Relaxed structures from a DFT study of atomic F adsorbed on hydroxylated β-Ga2O3(010), with 5.8 terminal OH and 5.8 bridging OH per nm²

They can include metastable forms and reference structures, such as a clean host or a free molecule. Learned potentials proposed many of the starting structures, and made any amorphous part.

A slab (Ga48H32O88), relaxed in r2SCAN+rVV10 with the first 64 atoms held:
168
Lattice="11.595 0 0 -2.9132 11.8541 0 0 0 29" pbc="T T F"
H 0.086 2.013 5
H 5.877 2.017 5.003
H 3.481 5.823 5.08
H 9.279 5.826 5.08
H 0.776 6.104 5.14
H 6.575 6.106 5.142
H 3.143 9.469 5.338
H 8.938 9.467 5.337
O 2.661 6.245 5.365
O 8.458 6.245 5.366
O -0.102 5.953 5.536
O 5.697 5.956 5.538
O 2.764 10.25 5.752
O 8.56 10.249 5.751
O -0.211 1.915 5.909
O 5.583 1.913 5.912
H -0.789 7.461 6.334
H 5.008 7.463 6.335
H 4.661 0.448 6.402
H 10.461 0.448 6.402
H -1.98 11.414 6.382
H 3.818 11.414 6.382
H 4.384 3.201 6.571
H 10.173 3.206 6.567
Ga 0.117 4.928 7.009
Ga 5.914 4.929 7.009
Ga 2.827 6.977 6.999
Ga 8.624 6.977 7
O 1.466 0.061 7.066
O 7.263 0.061 7.067
O -1.32 7.886 7.054
O 4.476 7.888 7.054
O 1.3 11.826 7.138
O 7.098 11.827 7.137
O 1.547 3.789 7.156
O 7.344 3.789 7.156
O 4.306 3.982 7.152
O 10.102 3.982 7.155
O 1.374 8.075 7.207
O 7.172 8.075 7.207
Ga 1.709 9.922 7.244
Ga 7.506 9.922 7.244
Ga 1.116 1.959 7.26
Ga 6.912 1.959 7.261
Ga 2.921 4.041 8.534
Ga 8.717 4.042 8.535
Ga 4.236 1.048 8.644
Ga 10.034 1.049 8.644
O 2.686 2.036 8.598
O 8.483 2.036 8.598
O 0.06 5.902 8.586
O 5.857 5.903 8.587
O 2.857 5.961 8.554
O 8.654 5.961 8.554
Ga -0.029 7.827 8.558
Ga 5.768 7.827 8.558
O 0.17 9.835 8.603
O 5.967 9.835 8.604
Ga -1.381 10.825 8.586
Ga 4.416 10.825 8.587
O 2.834 9.941 8.747
O 8.632 9.941 8.747
O 0.025 1.931 8.768
O 5.823 1.93 8.769
O 4.159 3.972 10.028
O -1.282 7.886 10.043
O 4.505 7.881 10.046
O 1.535 3.85 10.122
O 7.345 3.847 10.124
O 9.938 3.984 10.073
Ga -0.051 4.846 10.078
Ga 5.778 4.833 10.062
Ga 2.901 7.004 10.078
Ga 8.705 7.004 10.07
O 7.131 8.01 10.132
O 10.078 0.038 10.18
O 4.267 0.057 10.198
Ga 1.315 1.864 10.216
Ga 7.132 1.873 10.217
O 1.337 8.018 10.15
Ga 1.555 10.001 10.22
Ga 7.352 9.986 10.214
O -1.399 11.815 10.159
O 4.395 11.811 10.155
Ga 2.97 4.048 11.494
O 8.572 2.044 11.634
Ga 8.774 4.048 11.619
O 0.038 5.902 11.585
O 5.829 5.89 11.563
O 2.8 5.958 11.602
O 8.621 5.978 11.59
Ga -0.108 7.827 11.569
Ga 5.689 7.806 11.562
O 5.896 9.788 11.646
Ga 10.136 1.049 11.726
Ga 4.351 1.075 11.743
O 0.15 1.926 11.732
O 5.969 1.92 11.737
O 2.76 2.072 11.68
O 0.113 9.816 11.663
O 8.527 9.926 11.739
Ga -1.467 10.813 11.717
Ga 4.335 10.809 11.709
O 2.71 9.959 11.761
O 4.246 4.019 12.969
O 4.414 7.793 13.037
O -1.366 7.872 13.027
O 1.539 3.907 13.133
O 7.417 3.9 13.113
O 9.98 4.03 13.117
Ga -0.048 4.903 13.115
Ga 5.867 4.858 13.074
Ga 8.639 6.982 13.126
O 7.066 7.952 13.143
O 10.1 -0.001 13.233
Ga 1.367 1.894 13.246
Ga 7.241 1.883 13.234
Ga 2.817 6.943 13.164
O 1.289 7.952 13.194
Ga 7.266 9.94 13.235
O 4.287 0.101 13.305
Ga 1.471 10.001 13.256
O -1.405 11.85 13.264
O 4.375 11.807 13.261
Ga 3.01 4.051 14.328
Ga 5.553 7.805 14.527
Ga -0.245 7.865 14.54
O 5.862 2.124 14.626
O 8.621 2.091 14.554
O 5.899 5.894 14.603
O 0.158 5.957 14.626
O 0.078 9.724 14.583
O 5.862 9.659 14.599
O 0.059 1.96 14.666
O 2.84 2.285 14.738
Ga 8.8 4.002 14.731
O 2.945 5.847 14.746
O 8.714 6.005 14.679
O 8.577 9.897 14.738
Ga 10.041 1.004 14.795
O 2.766 9.907 14.766
Ga -1.373 10.816 14.813
Ga 4.437 10.796 14.815
Ga 4.301 1.141 14.853
H -0.124 2.798 15.154
H 6.277 2.689 15.326
H 6.45 5.406 15.286
H -0.327 5.474 15.34
H 3.562 6.399 15.396
H 9.232 6.506 15.366
H 8.041 10.32 15.456
H 2.243 10.352 15.474
O 10.375 4.02 15.841
O 7.237 4.072 15.888
O 4.412 7.467 15.977
O -1.23 7.571 16.076
O 4.504 0.083 16.301
H 3.913 8.233 16.28
O 7.36 11.821 16.259
O 4.586 11.545 16.441
O -1.175 11.582 16.425
H -1.561 8.365 16.505
H 6.657 0.053 16.744
H 0.928 0.169 16.709
H 6.492 11.675 16.673
H 0.709 11.775 16.683
H 10.229 3.966 16.789
H 7.436 4.063 16.827
